Relaxed structures: Fm-3m PbTe(100) on Fm-3m SrO(100)

5 cells of PbTe(100) on 8 of SrO(100), with [031] along [001]; the film is strained by +0.1% and +0.1% in the plane and +0.2% along its normal. The learned potential PET-MAD placed the film on the substrate, for up to three pairs of terminations. DFT then relaxed up to 6 Å on each side of the interface, with the rest of the substrate held and the rest of the film rigid, and the same atoms of each slab alone.

The interface (56 O, 35 Pb, 56 Sr and 35 Te atoms), relaxed in r2SCAN+rVV10:
182
Lattice="7.2816 7.2816 0 -7.2816 7.2816 0 0 0 51.84" pbc="T T F"
Sr 0 0 6.786
Sr -3.641 3.641 6.786
Sr 0 3.641 6.786
Sr 3.64 3.641 6.786
Sr -3.641 7.282 6.786
Sr 0 7.282 6.786
Sr 3.64 7.282 6.786
Sr 0 10.922 6.786
O -1.822 5.457 6.857
O 1.819 5.457 6.857
O -5.462 9.098 6.857
O -1.821 9.098 6.857
O 1.819 9.098 6.857
O 5.46 9.098 6.857
O -1.821 12.738 6.857
O 1.819 12.738 6.857
O -0.001 0.001 9.337
Sr -1.82 1.822 9.336
Sr 1.821 1.822 9.336
O -3.642 3.642 9.337
O -0.001 3.642 9.337
O 3.639 3.642 9.337
Sr -5.461 5.463 9.336
Sr -1.82 5.463 9.336
Sr 1.821 5.463 9.336
Sr 5.462 5.463 9.336
O -3.642 7.283 9.337
O -0.001 7.283 9.337
O 3.639 7.283 9.337
Sr -1.82 9.104 9.336
Sr 1.821 9.104 9.336
O -0.001 10.924 9.337
Sr 0 0 11.917
O -1.82 1.82 11.917
O 1.82 1.82 11.917
Sr -3.641 3.641 11.917
Sr 0 3.641 11.917
Sr 3.641 3.641 11.917
O -5.461 5.461 11.917
O -1.82 5.461 11.917
O 1.82 5.461 11.917
O 5.461 5.461 11.917
Sr -3.641 7.282 11.917
Sr 0 7.282 11.917
Sr 3.641 7.282 11.917
O -1.82 9.102 11.917
O 1.82 9.102 11.917
Sr 0 10.922 11.917
O 0 0 14.492
Sr -1.82 1.82 14.492
Sr 1.82 1.82 14.492
O -3.641 3.641 14.492
O 0 3.641 14.492
O 3.641 3.641 14.492
Sr -5.461 5.461 14.492
Sr -1.82 5.461 14.492
Sr 1.82 5.461 14.492
Sr 5.461 5.461 14.492
O -3.641 7.282 14.492
O 0 7.282 14.492
O 3.641 7.282 14.492
Sr -1.82 9.102 14.492
Sr 1.82 9.102 14.492
O 0 10.922 14.492
Sr 0 0 17.066
O -1.82 1.82 17.066
O 1.82 1.82 17.066
Sr -3.641 3.641 17.066
Sr 0 3.641 17.066
Sr 3.641 3.641 17.066
O -5.461 5.461 17.066
O -1.82 5.461 17.066
O 1.82 5.461 17.066
O 5.461 5.461 17.066
Sr -3.641 7.282 17.066
Sr 0 7.282 17.066
Sr 3.641 7.282 17.066
O -1.82 9.102 17.066
O 1.82 9.102 17.066
Sr 0 10.922 17.066
O -0.002 0.02 19.642
Sr 1.821 1.82 19.629
Sr 1.824 5.447 19.647
Sr -5.463 5.476 19.648
Sr -1.819 5.461 19.624
Sr 5.462 5.462 19.6
O 3.622 7.28 19.641
Sr -1.805 9.105 19.646
Sr 1.821 9.103 19.629
Sr 5.447 9.099 19.649
O -3.637 10.903 19.64
O 0.021 10.926 19.641
O -3.62 3.678 19.68
O -0.036 3.66 19.68
O -0.019 7.245 19.68
O -3.603 7.262 19.68
O 5.461 5.462 21.996
O 1.834 5.392 22.095
O -5.471 5.53 22.099
O -5.458 9.101 22.072
O -1.75 9.114 22.094
O 1.82 9.104 22.072
O 5.393 9.09 22.1
Sr 0.073 3.567 22.243
Sr 3.633 7.221 22.198
Sr 7.223 7.289 22.2
Sr -3.708 7.355 22.244
Sr 0.075 7.353 22.243
Sr -3.579 10.915 22.195
Sr 3.569 10.853 22.244
Sr 0.007 10.983 22.197
O -1.815 5.461 22.692
Pb -1.803 5.459 24.956
Te -1.791 12.735 25.437
Te -0.313 2.516 25.531
Te 1.146 6.932 25.526
Te -3.269 8.392 25.529
Te 2.551 11.258 25.534
Pb 2.493 4.053 25.686
Pb -6.08 6.861 25.682
Pb 4.09 8.452 25.682
Pb -0.384 9.743 25.687
Pb -1.791 12.736 28.6
Pb -0.364 2.607 28.705
Te 2.579 3.999 28.723
Te -6.163 6.908 28.723
Pb 1.055 6.883 28.701
Pb -3.22 8.299 28.704
Te 4.036 8.364 28.722
Te -0.338 9.824 28.724
Pb 2.645 11.308 28.708
Te -1.792 5.454 28.773
Te -0.335 2.54 32.012
Pb 2.578 3.997 32.012
Pb -1.791 5.453 32.012
Pb -6.16 6.909 32.012
Te 1.121 6.909 32.012
Te -3.248 8.365 32.012
Pb 4.034 8.365 32.012
Pb -0.335 9.822 32.012
Te 2.578 11.278 32.012
Te -1.791 12.734 32.012
Pb -0.335 2.54 35.273
Te 2.578 3.997 35.273
Te -1.791 5.453 35.273
Te -6.16 6.909 35.273
Pb 1.121 6.909 35.273
Pb -3.248 8.365 35.273
Te 4.034 8.365 35.273
Te -0.335 9.822 35.273
Pb 2.578 11.278 35.273
Pb -1.791 12.734 35.273
Te -0.335 2.54 38.534
Pb 2.578 3.997 38.534
Pb -1.791 5.453 38.534
Pb -6.16 6.909 38.534
Te 1.121 6.909 38.534
Te -3.248 8.365 38.534
Pb 4.034 8.365 38.534
Pb -0.335 9.822 38.534
Te 2.578 11.278 38.534
Te -1.791 12.734 38.534
Te 2.576 3.988 41.825
Te -1.793 5.444 41.825
Te -6.162 6.901 41.825
Te 4.032 8.357 41.825
Te -0.337 9.813 41.825
Pb -0.332 2.538 41.923
Pb 1.124 6.906 41.923
Pb -3.245 8.363 41.923
Pb 2.581 11.275 41.923
Pb -1.788 12.732 41.923
Pb 2.57 4.013 44.896
Pb -1.799 5.469 44.896
Pb -6.168 6.926 44.896
Pb 4.027 8.382 44.896
Pb -0.343 9.838 44.896
Te -0.341 2.538 45.045
Te 1.116 6.907 45.045
Te -3.253 8.363 45.045
Te 2.572 11.276 45.045
Te -1.797 12.732 45.045

The strained slab of Fm-3m PbTe(100) alone (35 Pb and 35 Te atoms), relaxed in r2SCAN+rVV10:
70
Lattice="7.2816 7.2816 0 -7.2816 7.2816 0 0 0 33.6" pbc="T T F"
Te -0.34 2.542 7.029
Te 1.117 6.91 7.029
Te -3.252 8.367 7.029
Te 2.573 11.279 7.029
Te -1.796 12.736 7.029
Pb 2.569 4.012 7.178
Pb -1.8 5.468 7.178
Pb -6.169 6.925 7.178
Pb 4.025 8.381 7.178
Pb -0.344 9.837 7.178
Pb -0.333 2.541 10.155
Te 2.577 3.993 10.25
Te -1.792 5.449 10.25
Te -6.161 6.905 10.25
Pb 1.124 6.91 10.155
Pb -3.245 8.367 10.155
Te 4.033 8.362 10.25
Te -0.336 9.818 10.25
Pb 2.58 11.279 10.155
Pb -1.789 12.736 10.155
Te -0.335 2.543 13.538
Pb 2.577 3.999 13.538
Pb -1.792 5.456 13.538
Pb -6.161 6.912 13.538
Te 1.121 6.912 13.538
Te -3.248 8.368 13.538
Pb 4.034 8.368 13.538
Pb -0.335 9.825 13.538
Te 2.577 11.281 13.538
Te -1.792 12.737 13.538
Pb -0.335 2.543 16.799
Te 2.577 3.999 16.799
Te -1.792 5.456 16.799
Te -6.161 6.912 16.799
Pb 1.121 6.912 16.799
Pb -3.248 8.368 16.799
Te 4.034 8.368 16.799
Te -0.335 9.825 16.799
Pb 2.577 11.281 16.799
Pb -1.792 12.737 16.799
Te -0.335 2.543 20.06
Pb 2.577 3.999 20.06
Pb -1.792 5.456 20.06
Pb -6.161 6.912 20.06
Te 1.121 6.912 20.06
Te -3.248 8.368 20.06
Pb 4.034 8.368 20.06
Pb -0.335 9.825 20.06
Te 2.577 11.281 20.06
Te -1.792 12.737 20.06
Pb -0.332 2.541 23.45
Te 2.576 3.991 23.351
Te -1.793 5.447 23.351
Te -6.162 6.904 23.351
Pb 1.124 6.91 23.45
Pb -3.245 8.366 23.45
Te 4.032 8.36 23.351
Te -0.337 9.816 23.351
Pb 2.58 11.278 23.45
Pb -1.789 12.735 23.45
Pb 2.57 4.016 26.422
Pb -1.799 5.472 26.422
Pb -6.168 6.929 26.422
Pb 4.026 8.385 26.422
Pb -0.343 9.841 26.422
Te -0.341 2.541 26.571
Te 1.115 6.91 26.571
Te -3.254 8.366 26.571
Te 2.571 11.279 26.571
Te -1.797 12.735 26.571
